Relaxed point defects in Cd2ZnTe2Se (Cmc21)

Each is one defect in a periodic cell, named by the atoms that it adds and removes. Nearby atoms may have rearranged, and its site needn't be the most stable one. Unless it was free, the lattice is the bulk crystal's, which may come from another functional.

Mn in place of one Zn atom (Cd16MnSe8Te16Zn7, charge -1, atomic moments summing to 3.9 μB), loosely relaxed in r2SCAN:
48
Lattice="0 -7.6351 7.1929 0 -7.6351 -7.1929 13.3717 0 0" pbc="T T T"
Mn 13.344 -4.852 -3.895
Zn 6.68 -8.743 -3.739
Cd 2.1 -8.939 -3.582
Cd 11.241 -8.948 -3.572
Cd 4.565 -5.188 -3.56
Cd 8.767 -5.189 -3.574
Te 4.586 -10.077 -2.827
Te 8.76 -10.084 -2.821
Te 2.063 -6.237 -2.817
Te 11.258 -6.243 -2.803
Se 13.361 -10.326 -2.693
Se 6.673 -6.548 -2.632
Zn 0.005 -10.344 -0.224
Zn 6.688 -14.182 -0.142
Zn 6.69 -6.543 -0.148
Zn 0.003 -2.709 -0.124
Cd 2.144 -13.945 -0.049
Cd 11.262 -13.937 -0.043
Cd 4.6 -10.12 0.013
Cd 8.786 -10.115 0.019
Cd 2.1 -6.295 0.016
Cd 11.277 -6.302 0.032
Cd 4.612 -2.474 0.005
Cd 8.786 -2.479 0.003
Te 4.61 -12.838 0.79
Te 8.778 -12.84 0.778
Se 0.018 -12.565 0.796
Te 2.089 -9.034 0.767
Te 11.295 -9.038 0.779
Te 4.609 -5.196 0.768
Te 8.77 -5.199 0.774
Te 2.112 -1.378 0.774
Te 11.275 -1.371 0.784
Se 6.691 -8.741 0.964
Se 0.002 -4.915 0.961
Se 6.699 -1.107 0.965
Zn 13.36 -4.907 3.436
Zn 6.682 -8.743 3.453
Cd 2.08 -8.983 3.606
Cd 11.282 -8.99 3.62
Cd 4.599 -5.161 3.599
Cd 8.749 -5.167 3.603
Te 11.256 -6.255 4.32
Te 2.092 -6.25 4.32
Te 4.59 -10.083 4.359
Te 8.768 -10.087 4.356
Se -0.001 -10.33 4.59
Se 6.671 -6.547 4.562

Mn in place of one Zn atom (Cd16MnSe8Te16Zn7, charge -3, atomic moments summing to 3.9 μB), loosely relaxed in r2SCAN:
48
Lattice="0 -7.6351 7.1929 0 -7.6351 -7.1929 13.3717 0 0" pbc="T T T"
Mn 13.33 -4.801 -3.883
Zn 6.69 -8.755 -3.734
Cd 2.112 -8.919 -3.557
Cd 11.265 -8.93 -3.584
Cd 4.58 -5.187 -3.561
Cd 8.772 -5.177 -3.574
Te 4.6 -10.078 -2.824
Te 8.776 -10.078 -2.825
Te 2.056 -6.199 -2.822
Te 11.272 -6.218 -2.805
Se 0.001 -10.34 -2.705
Se 6.684 -6.559 -2.638
Zn 13.366 -10.344 -0.227
Zn 6.685 -14.185 -0.14
Zn 6.684 -6.554 -0.138
Zn 0.003 -2.683 -0.089
Cd 2.118 -13.945 -0.033
Cd 11.267 -13.935 -0.038
Cd 8.757 -10.128 0.044
Cd 2.078 -6.301 0.04
Cd 4.607 -2.476 0.042
Cd 4.591 -10.133 0.051
Cd 11.295 -6.312 0.066
Cd 8.756 -2.495 0.052
Te 11.281 -9.055 0.742
Te 2.071 -9.041 0.732
Te 4.6 -5.212 0.724
Te 8.768 -5.23 0.744
Te 11.261 -1.371 0.747
Te 4.604 -12.86 0.768
Te 8.769 -12.86 0.761
Se 0.006 -12.548 0.803
Te 2.107 -1.376 0.774
Se 6.674 -8.734 0.965
Se 0.001 -4.89 0.956
Se 6.685 -1.089 0.968
Zn 0.003 -4.918 3.434
Zn 6.687 -8.753 3.458
Cd 2.1 -8.99 3.592
Cd 11.283 -9.01 3.607
Cd 4.616 -5.159 3.576
Cd 8.757 -5.163 3.592
Te 2.108 -6.251 4.311
Te 11.268 -6.263 4.303
Te 4.603 -10.088 4.361
Te 8.767 -10.084 4.367
Se 0.015 -10.312 4.611
Se 6.682 -6.555 4.552

Mn in place of one Zn atom (Cd16MnSe8Te16Zn7, charge -2, atomic moments summing to 3.4 μB), relaxed in r2SCAN:
48
Lattice="0 -7.6351 7.1929 0 -7.6351 -7.1929 13.3717 0 0" pbc="T T T"
Mn 13.322 -4.831 -3.874
Zn 6.686 -8.749 -3.736
Cd 2.101 -8.933 -3.564
Cd 11.256 -8.946 -3.578
Cd 4.575 -5.183 -3.566
Cd 8.764 -5.178 -3.576
Te 4.594 -10.073 -2.822
Te 8.768 -10.082 -2.822
Te 2.06 -6.216 -2.818
Te 11.256 -6.235 -2.798
Se 13.366 -10.337 -2.692
Se 6.676 -6.552 -2.637
Zn -0.001 -10.347 -0.22
Zn 6.686 -14.185 -0.147
Zn 6.687 -6.546 -0.148
Zn 0.004 -2.702 -0.117
Cd 2.13 -13.945 -0.046
Cd 11.266 -13.935 -0.045
Cd 4.591 -10.122 0.024
Cd 8.774 -10.12 0.025
Cd 2.094 -6.296 0.022
Cd 11.287 -6.311 0.046
Cd 4.607 -2.472 0.014
Cd 8.772 -2.486 0.02
Te 2.078 -9.031 0.748
Te 4.606 -5.2 0.749
Te 4.605 -12.846 0.774
Te 8.774 -12.85 0.768
Se 0.012 -12.561 0.811
Te 11.286 -9.045 0.77
Te 8.773 -5.214 0.755
Te 2.106 -1.377 0.774
Te 11.271 -1.371 0.762
Se 6.682 -8.738 0.96
Se 0.002 -4.907 0.957
Se 6.692 -1.101 0.965
Zn -0.001 -4.912 3.435
Zn 6.685 -8.748 3.453
Cd 2.093 -8.986 3.602
Cd 11.284 -9 3.63
Cd 4.612 -5.156 3.593
Cd 8.751 -5.167 3.596
Te 11.266 -6.255 4.315
Te 2.104 -6.249 4.319
Te 4.601 -10.085 4.362
Te 8.766 -10.085 4.365
Se 0.011 -10.326 4.6
Se 6.678 -6.553 4.557

Mn in place of one Zn atom (Cd16MnSe8Te16Zn7, atomic moments summing to 4.5 μB), relaxed in r2SCAN:
48
Lattice="0 -7.6351 7.1929 0 -7.6351 -7.1929 13.3717 0 0" pbc="T T T"
Mn 13.37 -4.864 -3.796
Zn 6.685 -8.739 -3.75
Cd 2.11 -8.988 -3.594
Cd 11.255 -8.984 -3.586
Cd 4.604 -5.171 -3.588
Cd 8.764 -5.175 -3.594
Te 4.601 -10.084 -2.822
Te 8.765 -10.088 -2.825
Te 2.126 -6.28 -2.809
Te 11.241 -6.276 -2.801
Se 13.369 -10.344 -2.68
Se 6.684 -6.545 -2.635
Zn 6.683 -14.178 -0.157
Zn -0.001 -10.356 -0.207
Zn 6.683 -6.541 -0.152
Zn -0.001 -2.707 -0.124
Cd 2.111 -13.931 -0.032
Cd 11.257 -13.934 -0.026
Cd 4.591 -10.11 0.007
Cd 8.777 -10.109 0.005
Cd 2.101 -6.295 0.016
Cd 11.263 -6.296 0.024
Cd 4.592 -2.475 0.006
Cd 8.776 -2.471 0.001
Te 4.597 -12.833 0.772
Te 8.77 -12.833 0.766
Te 2.081 -9.023 0.76
Te 11.287 -9.026 0.766
Te 4.597 -5.196 0.771
Te 8.767 -5.192 0.767
Te 2.096 -1.372 0.774
Te 11.271 -1.375 0.78
Se 13.37 -12.565 0.863
Se 13.369 -4.922 0.947
Se 6.684 -8.74 0.956
Se 6.683 -1.106 0.956
Zn 6.684 -8.735 3.442
Zn 13.37 -4.919 3.426
Cd 2.104 -8.974 3.592
Cd 11.261 -8.97 3.598
Cd 4.596 -5.168 3.598
Cd 8.769 -5.169 3.593
Te 2.093 -6.254 4.341
Te 11.272 -6.25 4.346
Te 4.596 -10.079 4.368
Te 8.768 -10.083 4.363
Se 13.369 -10.278 4.588
Se 6.683 -6.539 4.552

Mn in place of one Zn atom (Cd16MnSe8Te16Zn7, charge +2, atomic moments summing to 3.1 μB), loosely relaxed in r2SCAN:
48
Lattice="0 -7.6351 7.1929 0 -7.6351 -7.1929 13.3717 0 0" pbc="T T T"
Zn 6.686 -8.72 -3.778
Mn 13.367 -4.89 -3.779
Cd 2.099 -9.013 -3.608
Cd 11.266 -9.009 -3.6
Cd 4.618 -5.139 -3.613
Cd 8.738 -5.137 -3.604
Te 4.606 -10.066 -2.835
Te 8.767 -10.064 -2.82
Te 2.103 -6.274 -2.809
Te 11.264 -6.268 -2.803
Se 13.37 -10.348 -2.657
Se 6.681 -6.536 -2.642
Zn 6.685 -14.178 -0.172
Zn 0.001 -10.334 -0.188
Zn 6.68 -6.546 -0.161
Zn 13.366 -2.725 -0.11
Cd 2.12 -13.942 -0.027
Cd 11.264 -13.932 -0.013
Cd 4.604 -10.111 -0.005
Cd 8.774 -10.118 0.008
Cd 2.086 -6.294 0.036
Cd 11.257 -6.293 0.042
Cd 4.598 -2.48 0.005
Cd 8.77 -2.477 0.01
Te 4.603 -12.832 0.763
Te 8.779 -12.839 0.777
Te 2.093 -9.026 0.759
Te 11.285 -9.026 0.766
Te 4.594 -5.205 0.756
Te 8.762 -5.198 0.774
Te 2.092 -1.381 0.77
Te 11.279 -1.375 0.777
Se 0.016 -12.558 0.922
Se 6.69 -8.741 0.944
Se 6.683 -1.1 0.942
Se 13.364 -4.93 0.96
Zn 6.684 -8.713 3.416
Zn 13.369 -4.919 3.433
Cd 2.099 -8.985 3.581
Cd 11.249 -8.972 3.586
Cd 4.583 -5.166 3.585
Cd 8.778 -5.161 3.599
Te 4.601 -10.065 4.368
Te 8.764 -10.068 4.373
Te 2.084 -6.265 4.351
Te 11.284 -6.256 4.36
Se 6.683 -6.523 4.544
Se 13.359 -10.346 4.584

Mn in place of one Zn atom (Cd16MnSe8Te16Zn7, charge +1, atomic moments summing to 3.9 μB), relaxed in HSE06:
48
Lattice="0 -7.6351 7.1929 0 -7.6351 -7.1929 13.3717 0 0" pbc="T T T"
Zn 6.684 -8.786 -3.782
Mn 13.369 -4.94 -3.792
Cd 2.115 -9.012 -3.598
Cd 11.26 -9.008 -3.59
Cd 4.608 -5.181 -3.586
Cd 8.759 -5.181 -3.591
Te 4.588 -10.099 -2.809
Te 8.783 -10.097 -2.817
Te 2.146 -6.298 -2.797
Te 11.221 -6.295 -2.784
Se 0.001 -10.354 -2.68
Se 6.684 -6.56 -2.665
Zn 6.683 -14.126 -0.185
Zn 13.368 -10.294 -0.205
Zn 6.682 -6.497 -0.182
Zn 13.367 -2.674 -0.143
Cd 2.114 -13.914 -0.017
Cd 11.253 -13.914 -0.009
Cd 4.589 -10.09 0.013
Cd 8.777 -10.086 0.009
Cd 2.108 -6.277 0.022
Cd 11.253 -6.279 0.036
Cd 4.591 -2.457 0.012
Cd 8.776 -2.45 0.008
Te 4.585 -12.814 0.783
Te 8.781 -12.81 0.774
Te 2.098 -9.006 0.774
Te 11.269 -9.009 0.785
Te 4.591 -5.178 0.785
Te 8.771 -5.17 0.781
Te 2.106 -1.358 0.774
Te 11.261 -1.357 0.786
Se 0 -12.547 0.863
Se 6.683 -8.72 0.937
Se 13.37 -4.915 0.928
Se 6.683 -1.083 0.932
Zn 6.682 -8.781 3.416
Zn -0.001 -4.959 3.408
Cd 2.107 -9.003 3.595
Cd 11.257 -8.995 3.604
Cd 4.592 -5.183 3.605
Cd 8.777 -5.181 3.603
Te 4.58 -10.094 4.38
Te 8.782 -10.093 4.373
Te 2.101 -6.276 4.353
Te 11.267 -6.27 4.364
Se 6.685 -6.552 4.527
Se 13.367 -10.319 4.567

Mn in place of one Zn atom (Cd16MnSe8Te16Zn7, atomic moments summing to 4.6 μB), relaxed in HSE06:
48
Lattice="0 -7.6351 7.1929 0 -7.6351 -7.1929 13.3717 0 0" pbc="T T T"
Zn 6.683 -8.776 -3.777
Mn 13.37 -4.928 -3.796
Cd 2.117 -9.003 -3.588
Cd 11.25 -9 -3.58
Cd 4.599 -5.18 -3.579
Cd 8.769 -5.184 -3.587
Te 4.595 -10.102 -2.81
Te 8.769 -10.104 -2.815
Te 2.142 -6.301 -2.798
Te 11.225 -6.299 -2.789
Se 13.37 -10.351 -2.679
Se 6.684 -6.555 -2.664
Zn 6.683 -14.134 -0.177
Zn 13.369 -10.303 -0.202
Zn 6.683 -6.506 -0.181
Zn 13.369 -2.673 -0.153
Cd 2.116 -13.92 -0.017
Cd 11.252 -13.923 -0.012
Cd 4.588 -10.097 0.016
Cd 8.781 -10.094 0.012
Cd 2.109 -6.286 0.024
Cd 11.257 -6.289 0.033
Cd 4.588 -2.461 0.011
Cd 8.781 -2.457 0.004
Te 4.588 -12.814 0.787
Te 8.778 -12.812 0.777
Se 13.37 -12.547 0.848
Te 2.098 -9.006 0.776
Te 11.268 -9.008 0.786
Te 4.595 -5.178 0.784
Te 8.77 -5.175 0.774
Te 2.105 -1.357 0.777
Te 11.261 -1.358 0.786
Se 6.684 -8.727 0.936
Se 13.37 -4.915 0.923
Se 6.685 -1.089 0.932
Zn 6.684 -8.777 3.419
Zn 13.369 -4.946 3.408
Cd 2.111 -8.987 3.599
Cd 11.255 -8.985 3.607
Cd 4.598 -5.175 3.608
Cd 8.768 -5.178 3.601
Te 2.101 -6.267 4.348
Te 4.586 -10.097 4.375
Te 8.779 -10.1 4.367
Te 11.263 -6.266 4.356
Se 6.684 -6.556 4.531
Se 13.369 -10.297 4.564

Mn in place of one Zn atom (Cd16MnSe8Te16Zn7, charge -1, atomic moments summing to 4 μB), relaxed in HSE06:
48
Lattice="0 -7.6351 7.1929 0 -7.6351 -7.1929 13.3717 0 0" pbc="T T T"
Zn 6.68 -8.781 -3.786
Mn 13.362 -4.917 -3.826
Cd 2.107 -9.001 -3.599
Cd 11.242 -8.996 -3.594
Cd 4.582 -5.187 -3.584
Cd 8.765 -5.189 -3.59
Te 4.588 -10.105 -2.81
Te 8.763 -10.107 -2.811
Te 2.115 -6.296 -2.798
Te 11.233 -6.294 -2.789
Se 13.361 -10.345 -2.68
Se 6.675 -6.556 -2.667
Zn 6.69 -14.132 -0.177
Zn 0.002 -10.306 -0.196
Zn 6.689 -6.499 -0.182
Zn 0.002 -2.675 -0.155
Cd 2.131 -13.929 -0.005
Cd 11.261 -13.922 -0.002
Cd 4.594 -10.098 0.031
Cd 8.786 -10.098 0.032
Cd 2.106 -6.277 0.048
Cd 4.604 -2.455 0.031
Cd 8.788 -2.459 0.03
Cd 11.274 -6.286 0.051
Te 4.6 -12.82 0.784
Te 8.784 -12.821 0.776
Se 0.012 -12.549 0.836
Te 2.095 -9.007 0.772
Te 11.284 -9.014 0.782
Te 4.604 -5.177 0.773
Te 8.776 -5.181 0.77
Te 2.11 -1.367 0.777
Te 11.276 -1.359 0.781
Se 6.689 -8.717 0.932
Se 0.001 -4.902 0.933
Se 6.695 -1.079 0.935
Zn 6.68 -8.777 3.403
Zn 13.364 -4.945 3.409
Cd 2.106 -8.988 3.594
Cd 11.248 -8.988 3.601
Cd 4.589 -5.177 3.591
Cd 8.754 -5.179 3.59
Te 4.587 -10.1 4.381
Te 8.766 -10.103 4.376
Te 2.096 -6.269 4.351
Te 11.25 -6.267 4.357
Se 6.673 -6.555 4.529
Se 13.364 -10.295 4.56

Mn in place of one Zn atom (Cd16MnSe8Te16Zn7, charge -3, atomic moments summing to 4.1 μB), loosely relaxed in HSE06:
48
Lattice="0 -7.6351 7.1929 0 -7.6351 -7.1929 13.3717 0 0" pbc="T T T"
Mn 13.357 -4.873 -3.885
Zn 6.686 -8.784 -3.776
Cd 2.117 -8.96 -3.575
Cd 11.26 -8.961 -3.591
Cd 4.584 -5.187 -3.574
Cd 8.779 -5.185 -3.578
Te 4.594 -10.098 -2.808
Te 8.778 -10.094 -2.815
Te 2.091 -6.252 -2.791
Te 11.262 -6.261 -2.781
Se -0.001 -10.341 -2.703
Se 6.683 -6.563 -2.668
Zn 6.686 -14.138 -0.176
Zn 13.365 -10.302 -0.221
Zn 6.685 -6.51 -0.173
Zn 13.37 -2.676 -0.142
Cd 2.122 -13.939 0.003
Cd 11.253 -13.931 -0.003
Cd 4.585 -10.115 0.059
Cd 8.763 -10.112 0.051
Cd 2.085 -6.284 0.067
Cd 11.28 -6.298 0.083
Cd 4.596 -2.461 0.055
Cd 8.765 -2.475 0.064
Te 4.598 -5.189 0.747
Te 4.599 -12.837 0.773
Te 8.772 -12.837 0.772
Se 0.001 -12.54 0.789
Te 2.078 -9.018 0.754
Te 11.273 -9.031 0.76
Te 8.769 -5.201 0.763
Te 2.098 -1.372 0.774
Te 11.266 -1.367 0.76
Se 6.676 -8.716 0.933
Se 13.367 -4.888 0.935
Se 6.682 -1.07 0.937
Zn 6.689 -8.782 3.414
Zn 0.002 -4.944 3.413
Cd 2.123 -8.992 3.596
Cd 11.259 -9.008 3.605
Cd 4.603 -5.17 3.584
Cd 8.769 -5.173 3.599
Te 2.108 -6.266 4.345
Te 11.267 -6.276 4.339
Te 4.603 -10.101 4.382
Te 8.768 -10.101 4.388
Se 6.682 -6.559 4.522
Se 0.011 -10.31 4.562

Mn in place of one Zn atom (Cd16MnSe8Te16Zn7, charge +2, atomic moments summing to 3.2 μB), relaxed in HSE06:
48
Lattice="0 -7.6351 7.1929 0 -7.6351 -7.1929 13.3717 0 0" pbc="T T T"
Zn 6.683 -8.776 -3.786
Mn 13.366 -4.929 -3.795
Cd 2.105 -9.016 -3.6
Cd 11.262 -9.014 -3.595
Cd 4.604 -5.158 -3.6
Cd 8.752 -5.156 -3.592
Te 4.592 -10.095 -2.821
Te 8.783 -10.088 -2.808
Te 2.132 -6.302 -2.785
Te 11.238 -6.295 -2.78
Se -0.001 -10.36 -2.677
Se 6.681 -6.553 -2.669
Zn 6.683 -14.138 -0.192
Zn 0.001 -10.301 -0.206
Zn 6.681 -6.506 -0.186
Zn 13.366 -2.688 -0.145
Cd 2.121 -13.929 -0.017
Cd 11.262 -13.922 -0.006
Cd 4.596 -10.09 0.003
Cd 8.779 -10.098 0.015
Cd 2.096 -6.285 0.041
Cd 11.248 -6.285 0.044
Cd 4.595 -2.46 0.009
Cd 8.776 -2.458 0.016
Te 4.594 -12.81 0.772
Te 8.786 -12.819 0.778
Te 2.102 -9.011 0.777
Te 11.277 -9.013 0.783
Te 4.593 -5.179 0.771
Te 8.768 -5.172 0.783
Te 2.107 -1.369 0.776
Te 11.267 -1.364 0.782
Se 0.012 -12.549 0.875
Se 6.688 -8.722 0.939
Se 13.364 -4.919 0.932
Se 6.685 -1.084 0.932
Zn 6.679 -8.769 3.413
Zn 13.366 -4.958 3.41
Cd 2.101 -8.991 3.594
Cd 11.25 -8.984 3.599
Cd 4.586 -5.177 3.596
Cd 8.776 -5.17 3.606
Te 4.579 -10.086 4.378
Te 8.781 -10.086 4.387
Te 2.099 -6.272 4.358
Te 11.267 -6.267 4.369
Se 6.685 -6.543 4.522
Se 13.364 -10.328 4.565
